Relaxed structures: P213 CoSi(100) on Pm-3m ScRh3(100)

4 cells of CoSi(100) on 5 of ScRh3(100), with [001] along [012]; the film is strained by −0.6% and −0.6% in the plane and +0.6% along its normal. The learned potential PET-MAD placed the film on the substrate, for up to three pairs of terminations. DFT then relaxed up to 6 Å on each side of the interface, with the rest of the substrate held and the rest of the film rigid, and the same atoms of each slab alone.

The interface (48 Co, 45 Rh, 15 Sc and 48 Si atoms), relaxed in r2SCAN+rVV10:
156
Lattice="3.8909 7.7817 0 -7.7817 3.8909 0 0 0 38.4" pbc="T T F"
Rh -1.944 1.946 7.62
Sc -7.779 3.891 7.594
Sc -3.888 3.891 7.594
Sc 0.003 3.891 7.594
Rh -5.835 5.836 7.62
Rh -1.944 5.836 7.62
Rh 1.947 5.836 7.62
Sc -3.888 7.782 7.594
Sc 0.003 7.782 7.594
Rh -1.944 9.727 7.62
Rh -3.891 1.946 9.504
Rh 0 1.946 9.504
Rh -5.836 3.89 9.503
Rh -1.945 3.89 9.503
Rh 1.946 3.891 9.503
Rh -3.891 5.837 9.504
Rh 0 5.837 9.504
Rh -1.945 7.781 9.503
Rh 1.946 7.781 9.503
Rh -3.891 9.728 9.504
Sc -0.002 0.003 11.448
Rh -1.946 1.947 11.431
Sc -3.893 3.894 11.448
Sc -0.002 3.894 11.448
Rh -5.837 5.838 11.431
Rh -1.946 5.838 11.431
Rh 1.945 5.838 11.431
Sc -3.893 7.784 11.448
Sc -0.002 7.784 11.448
Rh -1.946 9.729 11.431
Rh -0.007 1.946 13.373
Rh -5.844 3.873 13.373
Rh -1.931 3.892 13.373
Rh -3.881 5.831 13.393
Rh 0.008 5.825 13.374
Rh -5.835 7.779 13.361
Rh -1.965 7.776 13.367
Rh 1.969 7.777 13.389
Rh -3.887 9.728 13.374
Rh 0.003 9.718 13.352
Sc -3.816 3.774 15.244
Rh -5.796 5.838 15.224
Sc -0.06 7.799 15.21
Sc -0.074 3.886 15.31
Rh -1.955 5.838 15.35
Rh 1.995 5.772 15.275
Sc -3.831 7.818 15.333
Rh -1.986 9.733 15.334
Rh -1.923 1.934 15.353
Sc -7.749 3.913 15.381
Rh -3.898 5.774 17.06
Rh 0.05 5.922 17.129
Rh 1.921 7.715 17.065
Rh 1.849 3.781 17.167
Rh -5.734 4.019 17.163
Rh -0.024 9.627 17.203
Rh -2.038 3.874 17.518
Rh -3.971 9.697 17.505
Rh -0.091 2.09 17.609
Rh -1.972 7.963 17.605
Si -7.578 4.035 18.674
Si -1.71 6.046 18.756
Co 0.043 4.592 19.116
Co -1.92 10.374 19.122
Si -3.517 2.667 19.226
Co -3.993 6.69 19.151
Si -5.442 8.51 19.18
Co 1.819 8.653 19.164
Si -4.955 4.695 19.61
Si 0.905 6.654 19.668
Si -0.942 2.713 19.802
Si -2.881 8.525 19.815
Co -6.425 6.487 19.95
Co -0.592 8.421 20.014
Co -2.624 4.519 20.056
Co 3.212 6.459 20.058
Co -6.58 4.091 21.178
Co -0.749 6.033 21.189
Co -2.686 2.177 21.292
Si 0.766 4.32 21.289
Si -3.121 6.291 21.275
Co -4.637 8.006 21.27
Si 2.723 8.246 21.268
Si -1.185 10.166 21.302
Si -1.777 4.09 22.118
Si -5.663 5.993 22.058
Si 0.175 7.935 22.087
Si -3.724 9.925 22.117
Co -0.166 2.304 22.153
Co -4.082 4.238 22.186
Co 1.752 6.18 22.182
Co -2.122 8.135 22.158
Co -0.018 4.668 23.434
Co -3.91 6.61 23.431
Co 1.934 8.555 23.433
Co -1.966 10.508 23.437
Si -3.476 2.496 23.501
Si -7.364 4.446 23.474
Si -1.53 6.39 23.478
Si -5.422 8.33 23.495
Si -0.926 2.744 24.308
Si -4.817 4.689 24.308
Si 1.02 6.635 24.308
Si -2.871 8.58 24.308
Co -2.524 4.508 24.354
Co -6.415 6.453 24.354
Co -0.579 8.399 24.354
Co -4.469 10.344 24.354
Co -2.69 2.156 25.639
Co -6.581 4.101 25.639
Co -0.745 6.047 25.639
Co -4.635 7.992 25.639
Si 0.773 4.322 25.686
Si -3.118 6.268 25.686
Si 2.718 8.213 25.686
Si -1.173 10.159 25.686
Co -0.181 2.311 26.542
Si -1.782 4.078 26.501
Co -4.072 4.257 26.542
Si -5.673 6.024 26.501
Co 1.764 6.202 26.542
Si 0.164 7.969 26.501
Co -2.127 8.148 26.542
Si -3.727 9.914 26.501
Co -0.025 4.658 27.8
Co -3.916 6.603 27.8
Co 1.92 8.549 27.8
Co -1.971 10.494 27.8
Si -3.488 2.503 27.879
Si -7.379 4.449 27.879
Si -1.543 6.394 27.879
Si -5.434 8.34 27.879
Si -0.926 2.739 28.7
Co -2.519 4.51 28.685
Si -4.817 4.684 28.7
Co -6.41 6.455 28.685
Si 1.02 6.63 28.7
Co -0.574 8.401 28.685
Si -2.871 8.575 28.7
Co -4.465 10.346 28.685
Co -2.707 2.124 29.966
Co -6.598 4.069 29.966
Co -0.761 6.015 29.966
Co -4.652 7.96 29.966
Si 0.772 4.299 30.2
Si -3.119 6.245 30.2
Si 2.717 8.19 30.2
Si -1.174 10.136 30.2
Co -0.151 2.334 30.787
Co -4.042 4.279 30.787
Co 1.794 6.225 30.787
Co -2.096 8.17 30.787
Si -1.731 4.024 30.853
Si -5.622 5.969 30.853
Si 0.214 7.915 30.853
Si -3.677 9.86 30.853

The strained slab of P213 CoSi(100) alone (48 Co and 48 Si atoms), relaxed in r2SCAN+rVV10:
96
Lattice="3.8909 7.7817 0 -7.7817 3.8909 0 0 0 25.6" pbc="T T F"
Si -3.568 2.496 6.946
Si -7.459 4.442 6.946
Si -1.623 6.387 6.946
Si -5.513 8.333 6.946
Co -0.035 4.687 6.985
Co -3.925 6.633 6.985
Co 1.911 8.578 6.985
Co -1.98 10.524 6.985
Si -0.949 2.719 7.576
Si -4.84 4.664 7.576
Si 0.996 6.609 7.576
Si -2.895 8.555 7.576
Co -2.552 4.455 7.787
Co -6.443 6.401 7.787
Co -0.607 8.346 7.787
Co -4.498 10.292 7.787
Co -2.699 2.146 9.071
Co -6.59 4.092 9.071
Si 0.768 4.302 9.089
Co -0.754 6.037 9.071
Si -3.123 6.247 9.089
Co -4.645 7.983 9.071
Si 2.713 8.193 9.089
Si -1.178 10.138 9.089
Si -1.768 4.057 9.905
Si -5.659 6.002 9.905
Si 0.177 7.947 9.905
Si -3.714 9.893 9.905
Co -0.178 2.285 9.959
Co -4.069 4.23 9.959
Co 1.767 6.175 9.959
Co -2.124 8.121 9.959
Co -0.007 4.643 11.249
Co -3.898 6.589 11.249
Co 1.938 8.534 11.249
Co -1.953 10.48 11.249
Si -3.474 2.478 11.296
Si -7.365 4.423 11.296
Si -1.528 6.369 11.296
Si -5.419 8.314 11.296
Si -0.923 2.72 12.113
Si -4.813 4.665 12.113
Si 1.023 6.611 12.113
Si -2.868 8.556 12.113
Co -2.521 4.484 12.159
Co -6.412 6.429 12.159
Co -0.575 8.375 12.159
Co -4.466 10.32 12.159
Co -2.687 2.132 13.443
Co -6.578 4.077 13.443
Co -0.741 6.022 13.443
Co -4.632 7.968 13.443
Si 0.776 4.298 13.491
Si -3.115 6.244 13.491
Si 2.721 8.189 13.491
Si -1.169 10.134 13.491
Co -0.178 2.287 14.347
Si -1.779 4.054 14.306
Co -4.069 4.232 14.347
Si -5.67 5.999 14.306
Co 1.767 6.178 14.347
Si 0.167 7.945 14.306
Co -2.124 8.123 14.347
Si -3.724 9.89 14.306
Co -0.022 4.634 15.605
Co -3.913 6.579 15.605
Co 1.924 8.524 15.605
Co -1.967 10.47 15.605
Si -3.485 2.479 15.684
Si -7.376 4.425 15.684
Si -1.539 6.37 15.684
Si -5.43 8.316 15.684
Si -0.922 2.715 16.504
Co -2.516 4.486 16.489
Si -4.813 4.66 16.504
Co -6.407 6.431 16.489
Si 1.023 6.605 16.504
Co -0.57 8.377 16.489
Si -2.868 8.551 16.504
Co -4.461 10.322 16.489
Co -2.704 2.1 17.77
Co -6.594 4.045 17.77
Co -0.758 5.991 17.77
Co -4.649 7.936 17.77
Si 0.775 4.275 18.005
Si -3.116 6.221 18.005
Si 2.721 8.166 18.005
Si -1.17 10.111 18.005
Co -0.148 2.31 18.591
Co -4.039 4.255 18.591
Co 1.798 6.201 18.591
Co -2.093 8.146 18.591
Si -1.728 4 18.658
Si -5.619 5.945 18.658
Si 0.218 7.891 18.658
Si -3.673 9.836 18.658

The interface (48 Co, 45 Rh, 15 Sc and 48 Si atoms), relaxed in r2SCAN+rVV10:
156
Lattice="3.8909 7.7817 0 -7.7817 3.8909 0 0 0 38.4" pbc="T T F"
Rh -3.889 1.945 7.532
Rh 0.002 1.945 7.532
Rh -5.834 3.884 7.533
Rh -1.943 3.884 7.533
Rh -3.889 5.836 7.532
Rh 0.002 5.836 7.532
Rh -5.834 7.775 7.533
Rh -1.943 7.775 7.533
Rh 1.948 7.775 7.533
Rh -3.889 9.727 7.532
Rh -1.945 1.944 9.359
Sc -7.779 3.893 9.384
Sc -3.889 3.893 9.384
Sc 0.002 3.893 9.384
Rh -5.835 5.835 9.359
Rh -1.944 5.835 9.359
Rh 1.946 5.835 9.359
Sc -3.889 7.784 9.384
Sc 0.002 7.784 9.384
Rh -1.945 9.726 9.359
Rh -3.889 1.944 11.306
Rh 0.001 1.944 11.306
Rh -5.836 3.887 11.306
Rh -1.945 3.887 11.306
Rh -3.889 5.835 11.306
Rh 0.001 5.835 11.306
Rh -5.836 7.778 11.306
Rh -1.945 7.778 11.306
Rh 1.946 7.778 11.306
Rh -3.889 9.726 11.306
Sc -0.008 0.005 13.234
Rh -1.943 1.939 13.235
Rh -5.823 5.843 13.229
Rh -1.955 5.837 13.247
Rh 1.95 5.835 13.228
Sc -3.894 7.782 13.242
Rh -1.949 9.733 13.219
Sc -3.873 3.892 13.261
Sc 0.003 3.9 13.25
Sc -0.014 7.771 13.257
Rh -5.826 3.905 15.131
Rh -0.018 1.964 15.158
Rh -1.947 3.875 15.219
Rh -3.873 5.819 15.242
Rh -0.041 5.826 15.175
Rh -5.781 7.748 15.201
Rh -2.043 7.779 15.207
Rh 1.938 7.851 15.188
Rh -0.015 9.684 15.177
Rh -3.885 9.77 15.171
Rh 1.968 5.906 16.924
Sc -0.182 7.676 16.944
Sc -3.802 3.713 17.032
Sc 0.037 3.92 16.956
Sc 0.021 0.203 17.062
Rh -5.783 5.806 17.123
Rh -2.043 9.864 17.107
Sc -3.905 7.848 17.205
Rh -2.068 5.851 17.375
Rh -2.021 1.708 17.544
Si -1.602 4.405 19.123
Co 1.927 6.698 19.104
Si -3.456 10.188 19.083
Co -0.001 2.737 19.182
Co -3.978 4.798 19.217
Si -5.497 6.536 19.241
Co -1.863 8.505 19.187
Si 0.433 8.51 19.285
Si -4.86 2.779 19.724
Si -0.942 0.803 19.79
Si 1.015 4.727 19.803
Si -2.842 6.63 19.814
Co -6.44 4.519 19.981
Co -0.543 6.462 19.985
Co -2.559 2.624 20.071
Co -4.471 8.423 20.053
Si 0.798 2.402 21.345
Co -0.711 4.135 21.279
Si -3.109 4.385 21.33
Co -4.624 6.113 21.328
Si 2.766 6.312 21.322
Co 1.263 8.021 21.324
Co -2.639 9.963 21.275
Si -1.132 8.219 21.351
Si -5.627 4.106 22.121
Si 0.212 6.046 22.131
Co -0.134 0.394 22.208
Si -1.738 2.174 22.157
Co -4.043 2.326 22.219
Co 1.798 4.288 22.213
Co -2.081 6.227 22.205
Si -3.679 8.007 22.161
Co 0.019 2.762 23.491
Si -1.499 4.483 23.534
Co -3.874 4.704 23.487
Si -5.391 6.428 23.545
Co 1.97 6.644 23.485
Si 0.454 8.37 23.544
Co -1.924 8.596 23.487
Si -3.439 10.319 23.534
Si -0.889 0.834 24.357
Co -2.487 2.598 24.402
Si -4.78 2.78 24.357
Co -6.378 4.544 24.402
Si 1.056 4.725 24.357
Co -0.542 6.489 24.402
Si -2.835 6.671 24.357
Co -4.433 8.435 24.402
Si 0.81 2.413 25.734
Co -0.708 4.137 25.687
Si -3.081 4.358 25.734
Co -4.599 6.083 25.687
Si 2.755 6.303 25.734
Co 1.238 8.028 25.687
Si -1.136 8.249 25.734
Co -2.653 9.973 25.687
Si -1.745 2.168 26.55
Si -5.636 4.114 26.55
Si 0.2 6.059 26.55
Si -3.691 8.005 26.55
Co -0.145 0.402 26.59
Co -4.036 2.347 26.59
Co 1.801 4.292 26.59
Co -2.09 6.238 26.59
Co 0.012 2.748 27.849
Co -3.879 4.694 27.849
Co 1.957 6.639 27.849
Co -1.934 8.585 27.849
Si -1.506 4.485 27.927
Si -5.397 6.43 27.927
Si 0.439 8.376 27.927
Si -3.451 10.321 27.927
Si -0.889 0.829 28.748
Co -2.482 2.6 28.733
Si -4.78 2.775 28.748
Co -6.373 4.546 28.733
Si 1.056 4.72 28.748
Co -0.537 6.491 28.733
Si -2.834 6.665 28.748
Co -4.428 8.437 28.733
Co -0.725 4.105 30.014
Co -4.615 6.051 30.014
Co 1.221 7.996 30.014
Co -2.67 9.941 30.014
Si 0.809 2.39 30.249
Si -3.082 4.335 30.249
Si 2.754 6.281 30.249
Si -1.137 8.226 30.249
Co -0.114 0.424 30.835
Co -4.005 2.37 30.835
Co 1.831 4.315 30.835
Co -2.06 6.261 30.835
Si -1.694 2.114 30.902
Si -5.585 4.06 30.902
Si 0.251 6.005 30.902
Si -3.64 7.951 30.902
